Relaxed structures from a DFT study of interstitial H in amorphous In-Ga-Zn oxide (In:Ga:Zn = 1:3:6)

They can include metastable forms and reference structures, such as a clean host or a free molecule. Learned potentials proposed many of the starting structures, and made any amorphous part.

A periodic cell (Ga21HIn7O84Zn42, charge -1), relaxed in r2SCAN:
155
Lattice="12.4726 0 0 0 12.4726 0 0 0 12.4726" pbc="T T T"
Zn 1.866 2.134 0
O 7.072 8.598 0.035
O 11.952 5.695 0.147
O 5.932 6.001 0.106
O 2.703 5.848 0.161
O 5.699 11.492 0.19
Ga 2.5 9.283 0.337
Zn 9.545 11.912 0.353
O 8.145 0.849 0.541
Ga 10.041 6.258 0.511
Zn 12.15 8.785 0.657
Ga 8.843 8.942 0.688
O 11.75 10.721 0.685
O 3.461 0.923 0.773
O 11.105 2.474 1.017
O 7.381 3.719 1.311
In 9.078 2.609 1.444
O 4.691 3.696 1.494
Zn 12.044 0.75 1.578
O 1.565 3.297 1.629
Zn 2.976 4.712 1.65
Zn 6.911 12.272 1.575
O 8.652 7.243 1.694
Zn 6.628 7.274 1.682
In 12.099 4.334 1.781
O 10.036 4.897 1.807
Zn 2.232 11.593 1.839
Ga 4.273 1.98 2.027
O 1.854 9.525 2.028
O 9.137 10.194 1.986
O 10.347 0.033 2.177
O 11.46 8.75 2.438
Ga 10.97 10.575 2.399
O 5.858 1.213 2.497
Ga 6.167 4.313 2.52
O 1.036 0.332 2.729
O 5.285 8.402 2.664
O 0.578 6.187 2.846
O 6.714 11.028 2.983
O 6.443 5.959 3.212
Zn 9.116 5.988 3.186
Ga 5.212 10.082 3.336
O 3.628 11.053 3.366
O 3.555 5.229 3.461
In 1.17 2.179 3.647
Ga 12.104 7.582 3.604
O 8.501 1.833 3.697
O 3.366 1.963 3.674
O 11.929 3.438 3.682
Zn 8.187 9.962 3.654
Zn 4.762 6.905 3.799
Zn 2.35 9.111 3.777
Ga 6.669 1.78 4.055
Zn 2.015 6.135 4.129
O 11.114 10.987 4.178
In 9.828 0.161 4.254
O 5.979 3.512 4.25
Zn 3.949 0.186 4.418
O 10.711 6.648 4.403
Zn 3.997 3.651 4.529
O 8.664 4.635 4.501
O 8.057 8.35 4.658
O 3.165 7.684 4.762
Zn 11.684 4.971 4.864
O 0.641 8.574 4.883
Zn 9.632 3.017 5.046
O 5.721 0.814 5.32
O 5.584 9.984 5.251
O 8.427 11.332 5.257
In 7.055 5.323 5.513
Zn 12.098 10.132 5.537
Zn 9.636 7.683 5.622
O 1.023 2.03 5.684
O 0.87 5.66 5.693
O 5.717 6.957 5.752
Ga 6.646 8.559 5.846
Zn 6.65 11.667 5.84
O 10.37 1.283 5.87
O 3.324 12.082 6.213
O 3.419 3.935 6.292
O 10.768 4.049 6.32
O 10.572 9.165 6.48
Zn 1.572 0.481 6.649
Zn 3.948 7.236 6.572
Zn 1.035 7.486 6.576
Zn 4.25 10.47 6.713
Zn 11.987 2.628 6.797
Zn 8.997 10.355 6.81
Ga 1.892 4.692 6.931
O 8.684 6.504 6.932
O 0.306 11.419 6.856
Zn 4.586 0.742 7.212
O 6.551 4.491 7.303
Zn 11.065 0.072 7.411
O 7.558 9.104 7.368
Zn 4.852 3.691 7.495
Zn 9.791 5.081 7.54
O 2.55 6.372 7.563
O 4.388 8.823 7.562
O 5.726 11.608 7.642
H 2.308 1.279 7.981
O 0.391 8.62 7.987
O 0.909 3.862 8.194
O 11.797 1.513 8.341
Ga 11.101 9.322 8.296
O 10.068 11.074 8.317
O 4.996 2.03 8.445
Ga 8.223 7.668 8.356
Zn 1.131 10.611 8.413
Zn 6.319 5.151 9.134
O 9.816 8.22 9.101
O 10.278 4.747 9.305
In 1.104 1.868 9.364
Zn 2.938 5.787 9.448
Ga 4.225 8.82 9.379
O 4.396 4.443 9.478
O 7.045 6.911 9.49
Ga 5.998 11.631 9.46
Zn 12.214 4.649 9.629
O 2.542 9.674 9.554
O 1.167 12.118 9.724
Zn 1.008 8.295 9.9
O 7.506 0.031 9.998
Zn 9.255 11.674 10.046
Ga 4.385 2.636 10.065
O 1.049 6.194 10.114
O 4.058 7.195 10.123
O 11.933 9.758 10.098
O 5.614 9.885 10.133
O 4.446 12.375 10.266
O 7.227 3.965 10.411
Zn 2.817 11.423 10.492
Ga 9.041 4.329 10.594
O 2.718 2.289 10.724
O 12.404 3.072 10.747
Zn 10.214 9.021 10.799
O 10.569 0.196 11.171
Zn 7.646 1.617 11.166
O 9.379 2.72 11.448
Zn 7.266 6.856 11.394
In 12.452 11.534 11.364
O 5.59 2.11 11.492
Ga 11.185 1.985 11.588
O 8.925 5.849 11.609
O 9.067 10.342 11.662
Ga 4.768 0.477 11.994
Ga 1.073 6.294 11.981
Zn 4.283 6.812 12.005
O 1.156 8.205 12.012
Ga 5.72 9.767 12.012
Zn 6.292 4.055 12.178
O 0.361 0.942 12.265
O 2.142 11.025 12.289
O 10.401 8.056 12.441
O 4.197 8.79 12.417

A periodic cell (Ga21HIn7O84Zn42, charge -1), relaxed in HSE06:
155
Lattice="12.4726 0 0 0 12.4726 0 0 0 12.4726" pbc="T T T"
O 7.08 8.609 0.021
O 11.977 5.685 0.142
O 5.948 6.004 0.106
O 2.714 5.862 0.168
O 5.692 11.492 0.166
Ga 2.501 9.283 0.33
Zn 9.553 11.891 0.351
O 8.136 0.816 0.53
Ga 10.064 6.265 0.518
O 3.476 0.945 0.749
Zn 12.162 8.805 0.688
Ga 8.847 8.939 0.687
O 11.746 10.743 0.703
O 11.062 2.487 1.015
O 7.412 3.697 1.325
In 9.052 2.513 1.474
O 4.709 3.694 1.501
Zn 12.021 0.764 1.585
O 1.565 3.3 1.613
Zn 2.984 4.704 1.641
Zn 6.88 12.251 1.565
Zn 6.635 7.269 1.683
O 8.645 7.26 1.691
In 12.103 4.336 1.773
O 10.081 4.955 1.834
Zn 2.186 11.567 1.847
Ga 4.276 1.981 2.016
O 1.853 9.515 2.019
O 9.138 10.2 1.979
O 10.324 0.055 2.195
Ga 10.96 10.585 2.411
O 5.853 1.205 2.489
Ga 6.186 4.301 2.52
O 11.463 8.772 2.463
O 1.028 0.346 2.72
O 5.288 8.393 2.666
O 0.575 6.208 2.853
O 6.698 11.012 2.981
O 6.446 5.943 3.212
Zn 9.127 5.995 3.194
Ga 5.206 10.063 3.345
O 3.618 11.02 3.388
O 3.546 5.227 3.455
In 1.184 2.179 3.637
Ga 12.102 7.59 3.615
Zn 8.182 9.962 3.647
O 8.486 1.822 3.689
O 3.367 1.958 3.659
O 11.982 3.452 3.665
Zn 4.759 6.892 3.788
Zn 2.345 9.133 3.785
Ga 6.656 1.771 4.044
Zn 2.013 6.146 4.126
O 5.978 3.499 4.242
O 11.124 11.017 4.178
In 9.82 0.163 4.267
Zn 3.935 0.177 4.418
O 10.718 6.656 4.417
Zn 3.997 3.653 4.518
O 8.651 4.638 4.52
O 8.066 8.351 4.657
O 3.168 7.688 4.75
Zn 11.697 4.972 4.851
O 0.644 8.586 4.887
Zn 9.596 3.016 5.084
O 5.721 0.802 5.306
O 5.595 9.971 5.254
O 8.43 11.328 5.253
In 7.046 5.321 5.516
Zn 12.087 10.138 5.542
Zn 9.634 7.677 5.634
O 1.011 1.998 5.66
O 0.873 5.67 5.697
O 5.725 6.955 5.747
Ga 6.659 8.547 5.837
Zn 6.649 11.661 5.824
O 10.322 1.285 5.877
O 3.325 12.085 6.216
O 3.409 3.939 6.278
O 10.778 4.05 6.307
O 10.568 9.167 6.481
Zn 1.561 0.465 6.643
Zn 3.947 7.258 6.557
Zn 1.027 7.491 6.582
Zn 4.27 10.477 6.712
Zn 12.004 2.635 6.786
Zn 8.99 10.345 6.811
Ga 1.896 4.707 6.928
O 8.695 6.501 6.949
O 0.291 11.412 6.874
Zn 4.606 0.739 7.201
O 6.537 4.492 7.29
Zn 11.055 0.08 7.42
O 7.558 9.087 7.363
Zn 4.833 3.703 7.498
Zn 9.811 5.074 7.542
O 2.559 6.376 7.557
O 4.357 8.833 7.569
O 5.739 11.61 7.64
H 2.303 1.271 7.992
O 0.37 8.615 7.996
O 0.917 3.869 8.186
O 11.808 1.52 8.325
Ga 11.091 9.325 8.294
O 10.061 11.073 8.313
O 4.973 2.036 8.434
Ga 8.229 7.665 8.362
Zn 1.089 10.617 8.454
Zn 6.334 5.146 9.127
O 9.814 8.232 9.105
O 10.286 4.758 9.311
In 1.102 1.871 9.353
Zn 2.949 5.801 9.444
Ga 4.209 8.826 9.381
O 4.402 4.446 9.47
O 7.064 6.903 9.496
Ga 5.99 11.628 9.457
Zn 12.226 4.643 9.636
O 2.531 9.676 9.567
O 1.154 12.131 9.749
Zn 1.003 8.293 9.905
O 7.503 0.016 9.986
Zn 9.252 11.661 10.05
Ga 4.381 2.643 10.056
O 1.059 6.199 10.123
O 4.059 7.206 10.129
O 11.939 9.779 10.094
O 5.601 9.888 10.128
O 4.441 12.369 10.261
O 7.244 3.984 10.416
Zn 2.805 11.426 10.498
Ga 9.058 4.327 10.599
O 2.713 2.3 10.707
O 12.397 3.05 10.735
Zn 10.243 9.006 10.808
Zn 7.654 1.606 11.145
O 10.569 0.189 11.176
O 9.375 2.697 11.409
Zn 7.294 6.85 11.401
In 12.444 11.548 11.379
O 5.595 2.111 11.47
Ga 11.172 1.983 11.586
O 8.953 5.841 11.622
O 9.084 10.325 11.655
Ga 4.772 0.486 11.977
Ga 1.088 6.301 11.986
Zn 4.296 6.818 12.009
O 1.151 8.208 12.023
Ga 5.721 9.764 12.002
Zn 6.327 4.06 12.185
O 0.339 0.95 12.281
O 2.133 11.023 12.296
O 4.199 8.799 12.421
Zn 1.861 2.128 12.457
O 10.419 8.059 12.46

A periodic cell (Ga21HIn7O84Zn42, charge -1), relaxed in r2SCAN:
155
Lattice="12.4726 0 0 0 12.4726 0 0 0 12.4726" pbc="T T T"
O 5.916 6.037 0.036
O 7.082 8.618 0.024
Zn 1.896 2.106 0.129
O 2.717 5.815 0.056
O 5.723 11.509 0.15
O 11.945 5.706 0.155
Zn 9.632 11.928 0.345
O 8.223 0.879 0.498
Ga 10.028 6.26 0.483
Zn 12.102 8.854 0.51
Ga 2.543 9.3 0.535
O 11.754 10.792 0.646
Ga 8.844 8.961 0.691
O 3.519 0.913 0.782
O 11.121 2.468 1.003
O 7.391 3.786 1.253
In 9.082 2.67 1.402
O 4.719 3.682 1.399
Zn 6.976 12.308 1.513
Zn 12.038 0.742 1.574
Zn 3.016 4.711 1.554
O 8.65 7.236 1.646
Zn 6.586 7.341 1.637
O 1.532 3.34 1.654
Zn 2.279 11.755 1.729
In 12.05 4.329 1.79
O 9.995 4.878 1.775
Ga 4.389 1.97 2.022
O 9.237 10.097 2.05
O 10.367 0.005 2.191
O 2.22 9.758 2.272
Ga 6.155 4.38 2.449
O 11.724 8.799 2.377
Ga 11.038 10.561 2.401
O 6.013 1.296 2.454
O 1.073 0.413 2.697
O 5.286 8.501 2.661
O 0.486 6.037 2.92
O 6.842 11.044 2.889
O 6.401 6.035 3.128
Zn 9.033 6.011 3.139
O 3.553 5.244 3.328
Ga 5.332 10.175 3.327
O 3.975 11.571 3.301
O 3.436 2.07 3.628
In 1.225 2.271 3.58
Ga 12.066 7.529 3.558
O 8.631 1.9 3.664
O 11.779 3.371 3.704
Zn 8.236 9.987 3.71
Zn 4.741 6.969 3.764
H 3.261 11.07 3.768
Ga 6.79 1.871 4.033
Zn 2.002 6.049 4.13
O 6.03 3.586 4.183
Zn 2.284 9.207 4.213
O 11.129 10.95 4.184
In 9.86 0.149 4.273
O 10.627 6.667 4.343
Zn 4.048 3.756 4.466
O 8.63 4.705 4.482
Zn 4.089 0.562 4.725
Zn 9.775 3.137 4.779
Zn 11.691 5.03 4.822
O 3.137 7.496 4.772
O 7.97 8.426 4.752
O 0.543 8.381 4.929
O 5.576 10.113 5.226
O 8.427 11.396 5.293
O 5.907 0.962 5.351
In 7.034 5.34 5.544
Zn 12.094 10.007 5.502
O 1.242 2.208 5.617
Zn 9.568 7.695 5.597
O 0.861 5.548 5.728
O 5.734 6.971 5.779
O 10.549 1.203 5.888
Zn 6.626 11.737 5.935
Ga 6.526 8.655 5.96
Zn 3.651 10.193 6.083
O 3.559 4.171 6.221
O 10.772 4.018 6.266
O 3.233 12.248 6.318
Zn 1.386 0.464 6.457
Zn 11.986 2.566 6.504
O 10.536 9.147 6.493
Zn 3.94 7.182 6.574
Zn 1.021 7.409 6.625
Zn 8.995 10.369 6.816
O 0.312 11.294 6.786
Ga 1.956 4.646 6.931
O 8.675 6.491 6.94
O 6.555 4.376 7.303
O 4.473 8.9 7.383
O 7.557 9.147 7.438
Zn 11.17 12.463 7.367
Zn 4.868 3.579 7.458
Zn 9.791 5.057 7.482
Zn 4.452 0.472 7.643
O 2.513 6.386 7.58
O 5.872 11.713 7.727
O 0.039 1.307 7.869
O 0.388 8.606 8.007
Ga 11.136 9.323 8.288
Zn 1.283 10.613 8.289
O 10.127 11.097 8.328
O 4.154 2.105 8.424
O 1.221 3.909 8.41
Ga 8.251 7.683 8.353
Zn 6.342 5.141 9.101
O 9.837 8.246 9.111
O 10.317 4.743 9.244
Ga 4.291 8.846 9.202
Zn 2.913 5.798 9.437
In 1.193 1.945 9.45
O 7.067 6.893 9.462
O 2.591 9.677 9.454
Ga 6.116 11.559 9.512
O 4.465 4.527 9.575
Zn 12.259 4.713 9.604
O 1.328 12.18 9.661
Zn 1.061 8.337 9.906
O 7.566 0.051 10.047
O 4.043 7.26 10.02
Zn 9.296 11.686 10.047
Ga 4.308 2.77 10.143
O 1.013 6.274 10.136
O 5.657 9.839 10.123
O 11.982 9.776 10.145
O 4.493 12.334 10.217
O 7.274 3.923 10.363
Ga 9.08 4.346 10.544
Zn 2.889 11.325 10.502
O 12.276 3.033 10.593
Zn 10.219 9.072 10.788
O 2.686 2.364 10.865
O 10.642 0.212 11.103
Zn 7.676 1.675 11.149
In 0.07 11.563 11.306
O 5.583 2.119 11.423
O 9.408 2.757 11.44
Zn 7.278 6.882 11.365
Ga 11.183 1.985 11.596
O 8.941 5.864 11.555
O 9.084 10.374 11.689
Ga 4.788 0.484 11.936
Zn 4.271 6.844 11.891
Ga 1.066 6.336 12.001
Ga 5.7 9.76 12.012
Zn 6.307 4.106 12.118
O 1.23 8.233 12.122
O 0.392 0.962 12.254
O 2.146 10.995 12.282
O 10.39 8.066 12.418
O 4.19 8.79 12.422

A periodic cell (Ga21HIn7O84Zn42, charge -1), relaxed in HSE06:
155
Lattice="12.4726 0 0 0 12.4726 0 0 0 12.4726" pbc="T T T"
O 5.925 6.048 0.023
O 7.09 8.632 0.013
Zn 1.899 2.09 0.112
O 2.721 5.83 0.073
O 5.728 11.516 0.137
O 11.961 5.708 0.169
Zn 9.628 11.917 0.356
O 8.223 0.873 0.506
Ga 10.037 6.262 0.483
Zn 12.105 8.858 0.539
Ga 2.546 9.307 0.524
Ga 8.85 8.96 0.684
O 11.761 10.799 0.665
O 3.531 0.931 0.768
O 11.097 2.474 1
O 7.396 3.777 1.266
In 9.071 2.655 1.385
O 4.727 3.685 1.408
Zn 6.955 12.309 1.517
Zn 12.019 0.745 1.571
O 1.522 3.336 1.64
Zn 3.013 4.7 1.554
O 8.646 7.243 1.632
Zn 6.585 7.341 1.633
Zn 2.252 11.73 1.74
In 12.045 4.328 1.788
O 10.004 4.893 1.774
Ga 4.391 1.975 2.016
O 9.242 10.102 2.037
O 10.359 0.007 2.212
O 2.216 9.745 2.259
O 11.712 8.798 2.398
Ga 11.035 10.562 2.412
O 6.011 1.3 2.46
Ga 6.159 4.372 2.459
O 1.063 0.423 2.678
O 5.284 8.497 2.659
O 0.474 6.029 2.939
O 6.838 11.027 2.878
O 6.376 6.03 3.117
Zn 9.046 6.029 3.133
O 3.53 5.224 3.332
Ga 5.333 10.163 3.332
O 3.982 11.555 3.29
O 3.433 2.067 3.613
In 1.228 2.266 3.552
Ga 12.065 7.524 3.568
O 8.624 1.897 3.683
O 11.792 3.368 3.685
Zn 4.721 6.962 3.745
Zn 8.243 9.995 3.7
H 3.275 11.059 3.761
Ga 6.784 1.871 4.037
Zn 1.992 6.036 4.145
O 6.026 3.58 4.185
Zn 2.283 9.201 4.213
O 11.144 10.963 4.187
In 9.868 0.148 4.285
O 10.632 6.66 4.349
Zn 4.045 3.75 4.466
O 8.598 4.732 4.474
Zn 4.087 0.551 4.698
O 8.002 8.413 4.723
Zn 9.732 3.165 4.762
Zn 11.705 5.018 4.812
O 3.132 7.476 4.768
O 0.537 8.374 4.935
O 5.606 10.099 5.223
O 5.903 0.95 5.34
O 8.44 11.389 5.285
Zn 12.103 10.012 5.507
O 1.21 2.162 5.57
In 7.029 5.356 5.554
Zn 9.583 7.689 5.608
O 0.852 5.543 5.749
O 5.748 6.983 5.781
O 10.529 1.166 5.913
Ga 6.569 8.645 5.918
Zn 6.636 11.729 5.924
Zn 3.641 10.207 6.07
O 10.755 3.997 6.237
O 3.525 4.115 6.224
O 3.25 12.275 6.316
Zn 1.394 0.448 6.448
Zn 11.964 2.522 6.45
O 10.541 9.149 6.495
Zn 3.942 7.233 6.565
Zn 1.023 7.414 6.632
Zn 9.002 10.368 6.819
O 0.315 11.286 6.808
Ga 1.957 4.66 6.947
O 8.695 6.484 6.948
O 6.554 4.398 7.297
O 4.427 8.932 7.405
O 7.572 9.125 7.411
Zn 11.184 12.458 7.391
Zn 4.86 3.611 7.465
Zn 9.797 5.029 7.476
Zn 4.508 0.495 7.589
O 2.53 6.387 7.572
O 5.918 11.731 7.73
O 0.056 1.315 7.861
O 0.371 8.594 8.023
Ga 8.258 7.677 8.348
Ga 11.128 9.319 8.286
Zn 1.239 10.617 8.342
O 10.128 11.09 8.336
O 4.25 2.099 8.429
O 1.23 3.919 8.424
Zn 6.347 5.143 9.107
O 9.833 8.254 9.113
O 10.315 4.741 9.243
Ga 4.267 8.863 9.214
Zn 2.92 5.811 9.435
In 1.168 1.955 9.451
O 7.085 6.891 9.463
O 2.572 9.687 9.484
Ga 6.104 11.57 9.513
O 4.463 4.524 9.568
Zn 12.262 4.714 9.612
O 1.299 12.195 9.687
Zn 1.052 8.338 9.92
O 4.036 7.274 10.027
O 7.561 0.042 10.056
Ga 4.312 2.766 10.135
O 11.989 9.793 10.148
O 5.642 9.852 10.123
Zn 9.293 11.681 10.055
O 1.015 6.278 10.153
O 4.488 12.333 10.228
O 7.281 3.935 10.371
Ga 9.085 4.344 10.545
Zn 2.871 11.348 10.507
O 12.258 3.025 10.589
O 2.68 2.362 10.836
Zn 10.241 9.062 10.792
O 10.637 0.21 11.116
Zn 7.674 1.667 11.145
In 0.058 11.57 11.324
O 5.581 2.124 11.422
O 9.401 2.751 11.433
Zn 7.298 6.887 11.365
Ga 11.172 1.982 11.599
O 8.96 5.86 11.555
O 9.102 10.365 11.685
Ga 4.795 0.491 11.933
Zn 4.273 6.855 11.896
Ga 1.075 6.343 12.012
Ga 5.705 9.767 12.006
Zn 6.319 4.119 12.127
O 1.226 8.235 12.139
O 0.374 0.97 12.256
O 2.137 11.001 12.287
O 10.401 8.064 12.425
O 4.195 8.806 12.424

A periodic cell (Ga21HIn7O84Zn42, charge -1), relaxed in r2SCAN:
155
Lattice="12.4726 0 0 0 12.4726 0 0 0 12.4726" pbc="T T T"
Zn 1.931 2.143 0.135
Ga 2.582 9.569 0.149
O 7.122 8.727 0.233
O 5.698 11.571 0.186
O 12.005 5.792 0.254
O 2.694 5.973 0.252
Ga 10.119 6.296 0.425
Zn 9.686 11.906 0.503
Zn 12.165 8.942 0.57
Ga 8.954 8.99 0.61
O 8.261 0.856 0.666
O 11.833 10.886 0.718
O 3.471 0.898 0.867
O 11.107 2.459 0.985
O 7.342 3.807 1.231
In 9.08 2.742 1.428
O 4.682 3.69 1.428
Zn 6.817 7.175 1.377
Zn 12.102 0.781 1.517
Zn 2.989 4.726 1.63
O 8.842 7.235 1.596
Zn 6.903 12.352 1.579
O 1.581 3.341 1.682
O 10.028 4.828 1.701
In 12.104 4.285 1.766
O 2.177 9.934 1.903
O 9.345 10.158 1.964
Ga 4.332 1.982 2.087
Zn 2.502 11.853 2.138
Ga 6.131 4.435 2.434
O 10.527 12.469 2.38
O 11.931 8.878 2.476
Ga 11.136 10.592 2.508
O 5.949 1.312 2.558
O 1.043 0.434 2.748
O 4.96 8.788 2.865
O 0.5 6.073 3.023
O 6.432 6.152 2.952
O 6.976 11.152 3.036
Zn 9.156 5.966 3.085
Zn 3.004 9.011 3.272
O 3.685 5.347 3.374
Ga 5.377 10.452 3.481
O 3.941 11.586 3.46
O 8.608 1.901 3.678
O 3.4 2.096 3.714
O 11.867 3.309 3.651
Ga 12.122 7.591 3.696
Zn 8.432 10.071 3.7
In 1.194 2.192 3.792
Zn 4.882 7.034 3.754
Ga 6.792 1.963 4.05
Zn 2.091 6.149 4.103
O 6.029 3.687 4.167
O 10.656 6.621 4.315
O 10.852 10.692 4.35
In 9.829 0.117 4.366
O 8.613 4.687 4.402
Zn 4.03 3.83 4.491
O 8.056 8.431 4.59
Zn 11.84 4.971 4.735
O 3.127 7.728 4.668
Zn 4.018 0.52 4.802
Zn 9.741 3.112 4.865
O 0.39 8.237 5.286
O 5.664 10.2 5.355
O 5.921 1.219 5.528
O 1.185 5.111 5.533
In 7.089 5.366 5.542
Zn 9.561 7.629 5.513
O 8.432 11.417 5.538
O 5.741 7.044 5.71
O 1.137 1.884 5.84
Ga 6.661 8.69 5.755
Zn 11.955 9.913 5.758
O 10.404 1.342 5.879
Zn 6.719 11.967 6.146
O 10.864 4.05 6.161
O 3.74 3.648 6.325
O 3.295 12.121 6.364
Zn 3.861 7.365 6.476
Zn 0.821 6.852 6.592
Zn 11.97 2.559 6.662
O 10.423 8.911 6.713
Zn 1.377 0.192 6.822
Zn 4.325 10.544 6.785
Zn 5.42 2.756 6.886
Ga 2.214 4.402 6.918
O 8.582 6.443 6.885
O 12.44 11.317 6.994
Zn 9.062 10.333 7.067
O 6.576 4.257 7.17
Zn 10.062 5.214 7.408
O 2.6 6.268 7.439
O 7.457 9.124 7.374
Zn 10.856 0.242 7.457
O 11.781 6.405 7.732
O 4.357 8.839 7.662
O 5.674 11.697 7.772
Zn 3.963 0.516 8.067
Ga 7.969 7.589 8.241
Ga 10.96 7.947 8.202
O 11.941 1.562 8.308
O 1.346 3.954 8.447
H 2.867 9.327 8.469
O 9.995 11.296 8.46
O 4.945 2.029 8.576
O 2.099 0.408 8.709
Zn 6.039 4.899 8.863
Zn 12.181 10.846 8.87
O 2.147 9.696 9.021
O 10.23 4.596 9.176
O 6.511 7.02 9.249
O 9.426 7.9 9.259
Ga 5.079 8.334 9.294
Zn 12.19 4.856 9.45
Zn 2.858 5.75 9.397
O 11.899 8.929 9.441
In 1.087 2.112 9.51
Ga 6.066 11.561 9.55
O 4.374 4.595 9.815
Zn 1.251 8.252 9.934
Zn 2.566 11.409 9.928
O 7.493 0.046 10.098
Ga 4.363 2.783 10.124
O 3.746 7.406 10.103
O 1.062 6.264 10.174
O 5.897 9.774 10.187
Zn 9.271 11.783 10.174
O 4.419 12.178 10.224
O 7.163 4.365 10.376
Ga 9.04 4.327 10.496
Zn 10.257 9.052 10.62
O 12.257 3.28 10.723
O 2.765 2.288 10.859
Zn 7.218 6.395 11.071
O 10.497 0.344 11.321
In 0.019 11.657 11.316
Zn 7.64 1.498 11.356
O 5.579 2.069 11.497
O 9.242 2.782 11.469
O 9.033 5.901 11.483
Ga 11.125 2.101 11.57
O 9.216 10.347 11.631
O 2.234 11.154 11.808
Ga 4.597 0.424 11.912
Zn 4.21 6.894 11.938
Ga 1.088 6.412 12.032
O 1.232 8.348 12.01
O 0.411 1.065 12.148
Zn 6.149 3.996 12.14
Ga 5.774 9.809 12.098
O 10.523 8.122 12.337
O 5.884 6.045 12.423
O 4.246 8.849 12.432

A periodic cell (Ga21HIn7O84Zn42, charge -1), relaxed in HSE06:
155
Lattice="12.4726 0 0 0 12.4726 0 0 0 12.4726" pbc="T T T"
Zn 1.923 2.136 0.103
O 7.128 8.738 0.245
Ga 2.582 9.566 0.155
O 5.711 11.577 0.174
O 12.02 5.786 0.255
O 2.704 5.992 0.257
Ga 10.133 6.292 0.427
Zn 9.688 11.899 0.503
Zn 12.166 8.949 0.597
Ga 8.959 8.988 0.614
O 8.263 0.861 0.672
O 11.814 10.892 0.728
O 3.483 0.905 0.85
O 11.102 2.461 0.987
O 7.348 3.798 1.238
In 9.085 2.747 1.398
O 4.692 3.692 1.433
Zn 6.839 7.158 1.362
Zn 12.091 0.773 1.528
O 1.59 3.347 1.636
Zn 2.996 4.726 1.62
O 8.852 7.225 1.589
Zn 6.896 12.36 1.582
O 10.046 4.824 1.698
In 12.121 4.278 1.754
O 2.172 9.925 1.903
O 9.336 10.157 1.964
Ga 4.325 1.988 2.076
Zn 2.498 11.845 2.133
Ga 6.138 4.43 2.438
O 10.515 12.471 2.397
O 11.919 8.892 2.499
Ga 11.115 10.596 2.518
O 5.933 1.312 2.557
O 1.047 0.433 2.74
O 6.412 6.149 2.933
O 4.947 8.795 2.886
O 0.499 6.093 3.02
O 6.968 11.152 3.035
Zn 9.177 5.953 3.083
Zn 3.005 9.028 3.288
O 3.669 5.347 3.373
Ga 5.378 10.454 3.488
O 3.934 11.573 3.462
O 11.94 3.322 3.626
O 8.586 1.898 3.7
O 3.394 2.095 3.699
Zn 4.872 7.031 3.748
Ga 12.118 7.595 3.703
Zn 8.427 10.08 3.706
In 1.207 2.175 3.781
Ga 6.772 1.959 4.045
Zn 2.084 6.15 4.105
O 6.023 3.683 4.162
O 10.658 6.62 4.316
In 9.816 0.128 4.37
O 8.583 4.702 4.411
O 10.826 10.707 4.354
Zn 4.028 3.825 4.478
O 8.058 8.438 4.594
Zn 11.85 4.958 4.721
O 3.118 7.728 4.677
Zn 4.007 0.512 4.797
Zn 9.657 3.112 4.925
O 0.383 8.25 5.284
O 5.669 10.198 5.357
O 5.904 1.22 5.522
O 1.179 5.135 5.549
Zn 9.559 7.625 5.514
O 8.424 11.435 5.541
In 7.084 5.377 5.561
O 5.749 7.044 5.704
Ga 6.664 8.689 5.75
O 1.125 1.845 5.809
Zn 11.94 9.923 5.751
O 10.366 1.347 5.883
O 10.856 4.044 6.139
Zn 6.711 11.982 6.152
O 3.722 3.662 6.312
O 3.296 12.111 6.366
Zn 3.861 7.379 6.475
Zn 11.967 2.541 6.62
Zn 0.816 6.866 6.591
O 10.412 8.914 6.712
Zn 1.375 0.173 6.82
Zn 4.337 10.539 6.79
Zn 5.399 2.77 6.882
Ga 2.218 4.434 6.926
O 8.59 6.435 6.888
O 12.425 11.317 6.996
Zn 9.055 10.336 7.059
O 6.57 4.258 7.165
Zn 10.097 5.213 7.413
O 7.458 9.114 7.367
Zn 10.841 0.256 7.461
O 2.606 6.278 7.451
O 11.776 6.428 7.726
O 4.361 8.837 7.675
O 5.675 11.693 7.782
Zn 3.956 0.505 8.07
Ga 7.978 7.587 8.229
Ga 10.95 7.958 8.198
O 11.949 1.566 8.283
O 1.337 3.946 8.429
H 2.884 9.306 8.505
O 9.98 11.306 8.455
O 4.928 2.028 8.564
O 2.094 0.396 8.71
Zn 6.054 4.891 8.871
Zn 12.156 10.855 8.871
O 2.162 9.679 9.043
O 10.252 4.594 9.182
O 6.53 7.022 9.242
O 9.424 7.896 9.253
Ga 5.104 8.335 9.294
Zn 2.884 5.779 9.409
O 11.886 8.934 9.436
In 1.087 2.107 9.475
Zn 12.214 4.837 9.468
Ga 6.063 11.562 9.557
O 4.381 4.584 9.805
Zn 2.562 11.403 9.94
Zn 1.218 8.265 9.952
O 7.492 0.044 10.095
Ga 4.354 2.778 10.112
O 3.792 7.404 10.116
O 1.077 6.267 10.186
O 5.904 9.778 10.193
Zn 9.268 11.772 10.178
O 4.42 12.176 10.231
O 7.191 4.365 10.372
Ga 9.064 4.324 10.496
Zn 10.254 9.028 10.629
O 12.269 3.242 10.716
O 2.752 2.29 10.828
Zn 7.242 6.384 11.054
O 10.488 0.343 11.325
In 0.012 11.652 11.331
Zn 7.655 1.491 11.352
O 5.576 2.078 11.484
O 9.254 2.783 11.469
O 9.057 5.893 11.482
Ga 11.138 2.084 11.578
O 9.219 10.335 11.629
O 2.219 11.142 11.815
Ga 4.615 0.433 11.908
Ga 1.1 6.418 12.04
Zn 4.227 6.909 11.955
O 1.226 8.348 12.025
Zn 6.161 4.001 12.138
Ga 5.783 9.812 12.101
O 0.397 1.047 12.166
O 5.907 6.047 12.405
O 10.53 8.12 12.351
O 4.251 8.867 12.441
